Relaxed structures: P63/mmc WS2(0001) on I4/mmm Sr2TiO4(001)

5 cells of WS2(0001) on 3 of Sr2TiO4(001), with [1-100] along [1-10]; the film is strained by +4.0% and +0.1% in the plane and −0.4% along its normal. The learned potential PET-MAD placed the film on the substrate, for up to three pairs of terminations. DFT then relaxed up to 6 Å on each side of the interface, with the rest of the substrate held and the rest of the film rigid, and the same atoms of each slab alone.

The interface (36 O, 40 S, 18 Sr, 9 Ti and 20 W atoms), relaxed in r2SCAN+rVV10:
123
Lattice="3.8813 3.8813 0 -7.7626 3.8813 0 0 0 56" pbc="T T F"
O -3.888 3.88 7.507
O -0.007 3.88 7.507
O 3.875 3.88 7.507
Sr -1.936 1.946 7.673
Sr 1.946 1.946 7.673
Sr -1.936 5.828 7.673
Ti 0.002 0.004 9.447
Ti -3.879 3.885 9.447
Ti 0.002 3.885 9.447
O -3.884 1.942 9.459
O -0.003 1.942 9.459
O -5.825 3.882 9.461
O -1.944 3.882 9.461
O 1.937 3.882 9.461
O -3.884 5.823 9.459
Sr -1.939 1.944 11.305
Sr 1.942 1.944 11.305
Sr -1.939 5.825 11.305
O -3.886 3.882 11.46
O -0.005 3.882 11.46
O 3.876 3.882 11.46
O -1.941 1.941 13.773
O 1.941 1.941 13.773
O -1.941 5.822 13.773
Sr 0 0 13.932
Sr -3.881 3.881 13.932
Sr 0 3.881 13.932
O -3.881 1.941 15.763
Ti -1.941 1.941 15.763
O 0 1.941 15.763
Ti 1.941 1.941 15.763
O -5.822 3.881 15.763
O -1.941 3.881 15.763
O 1.941 3.881 15.763
O -3.881 5.822 15.763
Ti -1.941 5.822 15.763
Sr 0 0 17.594
Sr -3.881 3.881 17.594
Sr 0 3.881 17.594
O -1.941 1.941 17.753
O 1.941 1.941 17.753
O -1.941 5.822 17.753
O -7.757 3.881 20.059
O -3.88 3.885 20.059
O 0.013 3.892 20.058
Sr -1.935 1.944 20.214
Sr -5.814 5.826 20.215
Sr -1.936 5.829 20.215
O 0.01 1.947 22.046
O -1.932 3.889 22.045
Ti 0.007 0.006 22.07
O -3.872 1.946 22.066
O -5.814 3.885 22.063
Ti -3.874 3.888 22.069
Ti 0.008 3.888 22.064
O 1.948 3.889 22.067
O -3.876 5.829 22.063
Sr 1.939 1.947 23.858
Sr -1.921 1.96 23.857
Sr -1.933 5.819 23.858
O 0.015 0.023 24.009
O -3.855 3.893 24.008
O -0.013 3.867 24.009
S 0.282 1.81 26.899
S -5.163 3.371 26.901
S -2.057 4.149 26.899
S 1.054 4.921 26.904
S -4.377 6.466 26.901
W -1.522 2.345 28.445
W 1.581 3.116 28.445
W -6.962 3.891 28.447
W -3.857 4.668 28.447
W -0.751 5.448 28.445
S 0.278 1.817 29.986
S -5.159 3.366 29.99
S -2.05 4.144 29.987
S 1.055 4.922 29.984
S -4.383 6.471 29.99
S -1.499 2.368 33.099
S 1.606 3.145 33.099
S -6.933 3.921 33.099
S -3.828 4.697 33.099
S -0.722 5.473 33.099
W 0.306 1.843 34.645
W -5.128 3.396 34.645
W -2.023 4.172 34.645
W 1.083 4.948 34.645
W -4.351 6.501 34.645
S -1.5 2.368 36.191
S 1.605 3.144 36.191
S -6.934 3.921 36.191
S -3.829 4.697 36.191
S -0.724 5.473 36.191
S 0.306 1.842 39.288
S -5.128 3.395 39.288
S -2.023 4.171 39.288
S 1.082 4.947 39.288
S -4.352 6.5 39.288
W -1.498 2.368 40.831
W 1.607 3.144 40.831
W -6.932 3.92 40.831
W -3.827 4.697 40.831
W -0.722 5.473 40.831
S 0.307 1.842 42.374
S -5.127 3.395 42.374
S -2.022 4.171 42.374
S 1.083 4.947 42.374
S -4.351 6.5 42.374
S -1.502 2.375 45.435
S 1.603 3.151 45.435
S -6.936 3.927 45.435
S -3.831 4.704 45.435
S -0.726 5.48 45.435
W 0.302 1.848 46.98
W -5.132 3.4 46.98
W -2.027 4.176 46.98
W 1.078 4.953 46.98
W -4.356 6.505 46.98
S -1.503 2.373 48.527
S 1.602 3.149 48.527
S -6.937 3.925 48.527
S -3.832 4.701 48.527
S -0.727 5.478 48.527

The strained slab of P63/mmc WS2(0001) alone (40 S and 20 W atoms), relaxed in r2SCAN+rVV10:
60
Lattice="3.8813 3.8813 0 -7.7626 3.8813 0 0 0 35.84" pbc="T T F"
S 0.337 1.872 7.133
S -5.097 3.424 7.133
S -1.992 4.201 7.133
S 1.113 4.976 7.133
S -4.321 6.529 7.133
W -1.469 2.397 8.677
W 1.636 3.173 8.677
W -6.903 3.949 8.676
W -3.798 4.725 8.677
W -0.693 5.502 8.676
S 0.334 1.871 10.219
S -5.1 3.424 10.22
S -1.995 4.201 10.22
S 1.11 4.976 10.22
S -4.324 6.529 10.22
S -1.475 2.397 13.28
S 1.63 3.173 13.28
S -6.909 3.95 13.28
S -3.804 4.726 13.28
S -0.699 5.502 13.28
W 0.33 1.872 14.825
W -5.104 3.425 14.825
W -1.999 4.201 14.825
W 1.106 4.977 14.825
W -4.328 6.53 14.825
S -1.477 2.397 16.371
S 1.629 3.173 16.371
S -6.91 3.95 16.371
S -3.805 4.726 16.371
S -0.7 5.502 16.371
S 0.329 1.871 19.468
S -5.105 3.424 19.468
S -2 4.2 19.468
S 1.105 4.976 19.468
S -4.329 6.529 19.468
W -1.475 2.397 21.011
W 1.63 3.173 21.011
W -6.909 3.949 21.011
W -3.804 4.725 21.011
W -0.699 5.502 21.011
S 0.33 1.871 22.554
S -5.104 3.423 22.554
S -1.998 4.2 22.554
S 1.107 4.976 22.554
S -4.327 6.528 22.554
S -1.479 2.404 25.616
S 1.626 3.18 25.616
S -6.913 3.956 25.616
S -3.807 4.733 25.616
S -0.702 5.509 25.616
W 0.325 1.877 27.161
W -5.109 3.429 27.161
W -2.004 4.205 27.161
W 1.101 4.982 27.161
W -4.333 6.534 27.161
S -1.48 2.401 28.707
S 1.626 3.178 28.707
S -6.913 3.954 28.707
S -3.808 4.73 28.707
S -0.703 5.506 28.707
